Relaxed structures from a DFT study of TiCl4 adsorbed on bare Mo(110)

They can include metastable forms and reference structures, such as a clean host or a free molecule. Learned potentials proposed many of the starting structures, and made any amorphous part.

A slab (Cl4Mo64Ti), relaxed in r2SCAN+rVV10 with the first 32 atoms held:
69
Lattice="10.8912 0 0 -3.6304 10.2683 0 0 0 28" pbc="T T F"
Mo 0.908 1.284 5
Mo 3.63 1.284 5
Mo 6.353 1.284 5
Mo 9.076 1.284 5
Mo 0 3.851 5
Mo 2.723 3.851 5
Mo 5.446 3.851 5
Mo 8.168 3.851 5
Mo -0.908 6.418 5
Mo 1.815 6.418 5
Mo 4.538 6.418 5
Mo 7.261 6.418 5
Mo -1.815 8.985 5
Mo 0.908 8.985 5
Mo 3.63 8.985 5
Mo 6.353 8.985 5
Mo 0 0 7.223
Mo 2.723 0 7.223
Mo 5.446 0 7.223
Mo 8.168 0 7.223
Mo -0.908 2.567 7.223
Mo 1.815 2.567 7.223
Mo 4.538 2.567 7.223
Mo 7.261 2.567 7.223
Mo -1.815 5.134 7.223
Mo 0.908 5.134 7.223
Mo 3.63 5.134 7.223
Mo 6.353 5.134 7.223
Mo -2.723 7.701 7.223
Mo 0 7.701 7.223
Mo 2.723 7.701 7.223
Mo 5.446 7.701 7.223
Mo 3.607 1.26 9.445
Mo 9.063 1.292 9.45
Mo 5.454 3.844 9.413
Mo 0.001 3.851 9.447
Mo 7.275 6.448 9.444
Mo -1.801 8.974 9.43
Mo 3.63 8.983 9.447
Mo 0.91 1.279 9.467
Mo 6.348 1.287 9.456
Mo 2.726 3.839 9.466
Mo 8.162 3.854 9.456
Mo -0.906 6.416 9.456
Mo 1.828 6.408 9.457
Mo 4.549 6.418 9.466
Mo 0.908 8.982 9.456
Mo 6.358 8.983 9.466
Mo 8.179 0.004 11.581
Mo 10.874 0.009 11.561
Mo 4.551 2.546 11.608
Mo 1.744 2.603 11.618
Mo 9.981 2.555 11.581
Mo -1.736 5.08 11.582
Mo 0.919 5.141 11.585
Mo 6.378 5.13 11.604
Mo -2.7 7.671 11.594
Mo -0.017 7.711 11.59
Mo 2.72 7.686 11.585
Mo 5.386 7.752 11.619
Mo 1.892 10.21 11.582
Mo -0.872 10.254 11.593
Mo 7.233 2.584 11.744
Mo 3.635 5.127 11.695
Cl 3.061 1.645 13.527
Cl 6.725 6.825 13.53
Ti 5.491 3.823 13.67
Cl 7.325 2.525 14.318
Cl 3.64 5.122 14.268

A slab (Cl4Mo64Ti), relaxed in r2SCAN+rVV10 with the first 32 atoms held:
69
Lattice="10.8912 0 0 -3.6304 10.2683 0 0 0 28" pbc="T T F"
Mo 0.908 1.284 5
Mo 3.63 1.284 5
Mo 6.353 1.284 5
Mo 9.076 1.284 5
Mo 0 3.851 5
Mo 2.723 3.851 5
Mo 5.446 3.851 5
Mo 8.168 3.851 5
Mo -0.908 6.418 5
Mo 1.815 6.418 5
Mo 4.538 6.418 5
Mo 7.261 6.418 5
Mo -1.815 8.985 5
Mo 0.908 8.985 5
Mo 3.63 8.985 5
Mo 6.353 8.985 5
Mo 0 0 7.223
Mo 2.723 0 7.223
Mo 5.446 0 7.223
Mo 8.168 0 7.223
Mo -0.908 2.567 7.223
Mo 1.815 2.567 7.223
Mo 4.538 2.567 7.223
Mo 7.261 2.567 7.223
Mo -1.815 5.134 7.223
Mo 0.908 5.134 7.223
Mo 3.63 5.134 7.223
Mo 6.353 5.134 7.223
Mo -2.723 7.701 7.223
Mo 0 7.701 7.223
Mo 2.723 7.701 7.223
Mo 5.446 7.701 7.223
Mo 0.908 1.284 9.432
Mo 6.353 1.283 9.448
Mo 2.7 3.825 9.443
Mo -0.908 6.418 9.443
Mo 4.538 6.417 9.416
Mo 6.376 9.01 9.443
Mo 3.631 1.28 9.457
Mo 9.076 1.287 9.457
Mo 0.003 3.849 9.464
Mo 5.439 3.853 9.456
Mo 8.159 3.865 9.453
Mo 1.821 6.407 9.466
Mo 7.254 6.428 9.466
Mo -1.818 8.986 9.464
Mo 0.917 8.97 9.453
Mo 3.637 8.982 9.456
Mo 2.738 0.021 11.573
Mo 10.854 0.014 11.592
Mo 8.1 0.053 11.584
Mo 4.606 2.513 11.584
Mo 9.968 2.546 11.573
Mo 1.852 2.553 11.592
Mo 7.271 2.576 11.585
Mo 3.644 5.112 11.608
Mo 9.068 5.129 11.58
Mo 0.825 5.178 11.614
Mo -2.641 7.656 11.614
Mo 0.008 7.707 11.58
Mo 5.432 7.723 11.607
Mo 1.806 10.258 11.585
Mo 6.317 5.126 11.721
Mo 2.757 7.709 11.721
Cl 2.155 4.227 13.523
Cl 6.921 8.609 13.523
Ti 4.537 6.418 13.672
Cl 6.408 5.153 14.288
Cl 2.663 7.679 14.288

A slab (Cl4Mo64Ti), relaxed in r2SCAN+rVV10 with the first 32 atoms held:
69
Lattice="10.8912 0 0 -3.6304 10.2683 0 0 0 28" pbc="T T F"
Mo 0.908 1.284 5
Mo 3.63 1.284 5
Mo 6.353 1.284 5
Mo 9.076 1.284 5
Mo 0 3.851 5
Mo 2.723 3.851 5
Mo 5.446 3.851 5
Mo 8.168 3.851 5
Mo -0.908 6.418 5
Mo 1.815 6.418 5
Mo 4.538 6.418 5
Mo 7.261 6.418 5
Mo -1.815 8.985 5
Mo 0.908 8.985 5
Mo 3.63 8.985 5
Mo 6.353 8.985 5
Mo 0 0 7.223
Mo 2.723 0 7.223
Mo 5.446 0 7.223
Mo 8.168 0 7.223
Mo -0.908 2.567 7.223
Mo 1.815 2.567 7.223
Mo 4.538 2.567 7.223
Mo 7.261 2.567 7.223
Mo -1.815 5.134 7.223
Mo 0.908 5.134 7.223
Mo 3.63 5.134 7.223
Mo 6.353 5.134 7.223
Mo -2.723 7.701 7.223
Mo 0 7.701 7.223
Mo 2.723 7.701 7.223
Mo 5.446 7.701 7.223
Mo 3.632 1.284 9.447
Mo 9.085 1.277 9.414
Mo 0.015 3.881 9.443
Mo 1.83 6.407 9.429
Mo 7.261 6.416 9.447
Mo 3.607 8.96 9.443
Mo 0.902 1.286 9.457
Mo 6.357 1.272 9.466
Mo 2.724 3.85 9.456
Mo 5.458 3.842 9.456
Mo 8.18 3.851 9.465
Mo -0.903 6.416 9.466
Mo 4.54 6.416 9.456
Mo -1.828 8.994 9.45
Mo 0.91 8.981 9.466
Mo 6.348 8.99 9.457
Mo 5.376 0.037 11.617
Mo 1.895 2.514 11.582
Mo -0.883 2.559 11.606
Mo 4.551 2.574 11.584
Mo 0.931 5.106 11.594
Mo 3.613 5.147 11.59
Mo 6.35 5.12 11.584
Mo 9.018 5.187 11.617
Mo 5.522 7.644 11.582
Mo -2.713 7.706 11.58
Mo -0.016 7.712 11.562
Mo 2.758 7.689 11.593
Mo 4.553 10.248 11.607
Mo -0.909 10.257 11.581
Mo 10.863 0.02 11.749
Mo 7.267 2.562 11.692
Cl -0.533 4.254 13.526
Cl 3.07 9.352 13.527
Ti 9.117 1.255 13.671
Cl 7.267 2.564 14.261
Cl -3.572 10.226 14.327

A slab (Cl4Mo64Ti), relaxed in rev-vdW-DF2 with the first 32 atoms held:
69
Lattice="10.9054 0 0 -3.6351 10.2817 0 0 0 28.0364" pbc="T T F"
Mo 0.909 1.286 5.007
Mo 3.635 1.286 5.007
Mo 6.361 1.286 5.007
Mo 9.088 1.286 5.007
Mo 0 3.856 5.007
Mo 2.727 3.856 5.007
Mo 5.453 3.856 5.007
Mo 8.179 3.856 5.007
Mo -0.909 6.426 5.007
Mo 1.817 6.426 5.007
Mo 4.544 6.426 5.007
Mo 7.27 6.426 5.007
Mo -1.817 8.997 5.007
Mo 0.909 8.997 5.007
Mo 3.635 8.997 5.007
Mo 6.361 8.997 5.007
Mo 0 0 7.232
Mo 2.727 0 7.232
Mo 5.453 0 7.232
Mo 8.179 0 7.232
Mo -0.909 2.57 7.232
Mo 1.817 2.57 7.232
Mo 4.544 2.57 7.232
Mo 7.27 2.57 7.232
Mo -1.817 5.141 7.232
Mo 0.909 5.141 7.232
Mo 3.635 5.141 7.232
Mo 6.361 5.141 7.232
Mo -2.727 7.711 7.232
Mo 0 7.711 7.232
Mo 2.727 7.711 7.232
Mo 5.453 7.711 7.232
Mo 6.374 1.299 9.446
Mo 1.806 6.411 9.446
Mo 0.911 1.277 9.469
Mo 3.623 1.292 9.465
Mo 9.09 1.282 9.463
Mo -0.006 3.848 9.472
Mo 2.735 3.847 9.455
Mo 5.445 3.864 9.455
Mo 8.184 3.863 9.472
Mo -0.911 6.429 9.462
Mo 4.555 6.419 9.465
Mo 7.268 6.434 9.469
Mo -1.808 8.983 9.486
Mo 0.899 8.98 9.461
Mo 3.645 9.012 9.461
Mo 6.352 9.009 9.486
Mo 5.482 0.026 11.547
Mo 2.697 7.685 11.547
Mo -0.001 0.01 11.606
Mo 2.697 0.047 11.631
Mo -0.899 2.562 11.603
Mo 1.776 2.595 11.598
Mo 4.501 2.617 11.634
Mo 7.287 2.585 11.564
Mo 0.892 5.126 11.564
Mo 3.679 5.094 11.633
Mo 6.403 5.116 11.598
Mo 9.078 5.149 11.603
Mo 5.482 7.664 11.631
Mo 8.18 7.7 11.606
Mo 8.172 0.009 11.738
Mo 0.006 7.703 11.738
Cl 4.356 0.805 13.686
Cl 3.822 6.906 13.688
Ti 2.272 8.996 13.71
Cl 0.327 7.717 14.259
Cl 4.215 10.278 14.259

A slab (Cl4Mo64Ti), relaxed in vdW-DF2 with the first 32 atoms held:
69
Lattice="11.1831 0 0 -3.7277 10.5435 0 0 0 28.7504" pbc="T T F"
Mo 0.932 1.318 5.134
Mo 3.727 1.318 5.134
Mo 6.523 1.318 5.134
Mo 9.319 1.318 5.134
Mo 0 3.954 5.134
Mo 2.796 3.954 5.134
Mo 5.592 3.954 5.134
Mo 8.387 3.954 5.134
Mo -0.932 6.59 5.134
Mo 1.864 6.59 5.134
Mo 4.66 6.59 5.134
Mo 7.456 6.59 5.134
Mo -1.864 9.226 5.134
Mo 0.932 9.226 5.134
Mo 3.727 9.226 5.134
Mo 6.523 9.226 5.134
Mo 0 0 7.417
Mo 2.796 0 7.417
Mo 5.592 0 7.417
Mo 8.387 0 7.417
Mo -0.932 2.636 7.417
Mo 1.864 2.636 7.417
Mo 4.66 2.636 7.417
Mo 7.456 2.636 7.417
Mo -1.864 5.272 7.417
Mo 0.932 5.272 7.417
Mo 3.727 5.272 7.417
Mo 6.523 5.272 7.417
Mo -2.796 7.907 7.417
Mo 0 7.907 7.417
Mo 2.796 7.907 7.417
Mo 5.592 7.907 7.417
Mo 0.928 1.318 9.7
Mo 3.728 1.324 9.713
Mo 6.536 1.325 9.7
Mo 9.322 1.315 9.701
Mo -0.004 3.947 9.718
Mo 2.812 3.943 9.71
Mo 5.576 3.964 9.71
Mo 8.391 3.96 9.718
Mo -0.935 6.592 9.7
Mo 1.852 6.581 9.7
Mo 4.659 6.583 9.713
Mo 7.459 6.589 9.7
Mo -1.844 9.214 9.731
Mo 0.942 9.197 9.709
Mo 6.504 9.236 9.731
Mo 3.718 9.254 9.709
Mo 7.492 2.66 11.849
Mo 0.895 5.247 11.849
Mo 2.742 0.012 11.857
Mo 5.624 0.049 11.894
Mo 11.167 0.023 11.891
Mo -0.923 2.615 11.898
Mo 1.847 2.637 11.894
Mo 6.54 5.271 11.894
Mo 9.31 5.293 11.898
Mo -2.78 7.883 11.891
Mo 2.763 7.858 11.894
Mo 5.645 7.896 11.857
Mo 4.6 2.67 11.96
Mo 3.788 5.237 11.959
Mo 0.009 7.919 12.049
Mo 4.649 10.532 12.049
Ti 2.33 9.225 14.124
Cl 5.015 1.062 14.271
Cl 3.371 6.845 14.273
Cl 0.158 8.227 14.656
Cl 4.5 10.226 14.656

A slab (Cl4Mo64Ti), relaxed in rev-vdW-DF2 with the first 32 atoms held:
69
Lattice="10.9054 0 0 -3.6351 10.2817 0 0 0 28.0364" pbc="T T F"
Mo 0.909 1.286 5.007
Mo 3.635 1.286 5.007
Mo 6.361 1.286 5.007
Mo 9.088 1.286 5.007
Mo 0 3.856 5.007
Mo 2.727 3.856 5.007
Mo 5.453 3.856 5.007
Mo 8.179 3.856 5.007
Mo -0.909 6.426 5.007
Mo 1.817 6.426 5.007
Mo 4.544 6.426 5.007
Mo 7.27 6.426 5.007
Mo -1.817 8.997 5.007
Mo 0.909 8.997 5.007
Mo 3.635 8.997 5.007
Mo 6.361 8.997 5.007
Mo 0 0 7.232
Mo 2.727 0 7.232
Mo 5.453 0 7.232
Mo 8.179 0 7.232
Mo -0.909 2.57 7.232
Mo 1.817 2.57 7.232
Mo 4.544 2.57 7.232
Mo 7.27 2.57 7.232
Mo -1.817 5.141 7.232
Mo 0.909 5.141 7.232
Mo 3.635 5.141 7.232
Mo 6.361 5.141 7.232
Mo -2.727 7.711 7.232
Mo 0 7.711 7.232
Mo 2.727 7.711 7.232
Mo 5.453 7.711 7.232
Mo 9.097 1.279 9.429
Mo 1.834 6.415 9.439
Mo 0.9 1.287 9.468
Mo 3.637 1.285 9.457
Mo 6.367 1.274 9.478
Mo 5.465 3.847 9.467
Mo 0.013 3.885 9.453
Mo 2.727 3.855 9.467
Mo 8.191 3.854 9.477
Mo -0.903 6.423 9.477
Mo 4.545 6.425 9.466
Mo 7.27 6.425 9.457
Mo -1.831 9.006 9.46
Mo 0.913 8.992 9.477
Mo 3.612 8.975 9.453
Mo 6.356 9.004 9.469
Mo 5.376 0.044 11.63
Mo 1.899 2.517 11.593
Mo -0.88 2.566 11.624
Mo 4.557 2.577 11.601
Mo 0.934 5.11 11.608
Mo 6.359 5.126 11.602
Mo 3.621 5.152 11.604
Mo 9.021 5.198 11.629
Mo -2.719 7.716 11.596
Mo -0.015 7.721 11.572
Mo 2.764 7.698 11.607
Mo 5.53 7.653 11.593
Mo -0.912 10.272 11.596
Mo 4.557 10.257 11.624
Mo 7.277 2.565 11.705
Mo 10.885 0.015 11.758
Cl -0.544 4.298 13.542
Cl 3.035 9.361 13.542
Ti 9.141 1.248 13.683
Cl 7.286 2.561 14.269
Cl -3.558 10.227 14.324

A slab (Cl4Mo64Ti), relaxed in vdW-DF2 with the first 32 atoms held:
69
Lattice="11.1831 0 0 -3.7277 10.5435 0 0 0 28.7504" pbc="T T F"
Mo 0.932 1.318 5.134
Mo 3.727 1.318 5.134
Mo 6.523 1.318 5.134
Mo 9.319 1.318 5.134
Mo 0 3.954 5.134
Mo 2.796 3.954 5.134
Mo 5.592 3.954 5.134
Mo 8.387 3.954 5.134
Mo -0.932 6.59 5.134
Mo 1.864 6.59 5.134
Mo 4.66 6.59 5.134
Mo 7.456 6.59 5.134
Mo -1.864 9.226 5.134
Mo 0.932 9.226 5.134
Mo 3.727 9.226 5.134
Mo 6.523 9.226 5.134
Mo 0 0 7.417
Mo 2.796 0 7.417
Mo 5.592 0 7.417
Mo 8.387 0 7.417
Mo -0.932 2.636 7.417
Mo 1.864 2.636 7.417
Mo 4.66 2.636 7.417
Mo 7.456 2.636 7.417
Mo -1.864 5.272 7.417
Mo 0.932 5.272 7.417
Mo 3.727 5.272 7.417
Mo 6.523 5.272 7.417
Mo -2.796 7.907 7.417
Mo 0 7.907 7.417
Mo 2.796 7.907 7.417
Mo 5.592 7.907 7.417
Mo 0.922 1.32 9.712
Mo 3.731 1.318 9.694
Mo 6.529 1.306 9.727
Mo 9.329 1.311 9.692
Mo 5.606 3.944 9.711
Mo 0.014 3.988 9.699
Mo 2.797 3.953 9.707
Mo 8.4 3.953 9.727
Mo -0.925 6.586 9.723
Mo 1.883 6.576 9.684
Mo 4.661 6.589 9.707
Mo 7.456 6.587 9.694
Mo -1.882 9.238 9.702
Mo 0.938 9.221 9.723
Mo 3.7 9.201 9.699
Mo 6.518 9.234 9.713
Mo 5.502 0.051 11.928
Mo -0.905 2.619 11.936
Mo 1.947 2.579 11.883
Mo 4.674 2.64 11.893
Mo 0.974 5.238 11.906
Mo 3.702 5.291 11.899
Mo 6.524 5.257 11.894
Mo 9.241 5.339 11.928
Mo 5.673 7.848 11.883
Mo -2.789 7.911 11.885
Mo -0.013 7.917 11.854
Mo 2.842 7.88 11.905
Mo -0.933 10.535 11.885
Mo 4.684 10.524 11.936
Mo 7.454 2.636 12.006
Mo 11.162 0.015 12.058
Cl -0.547 4.508 13.941
Cl 3.021 9.556 13.942
Ti 9.377 1.277 14.048
Cl 7.51 2.599 14.705
Cl -3.685 10.513 14.763
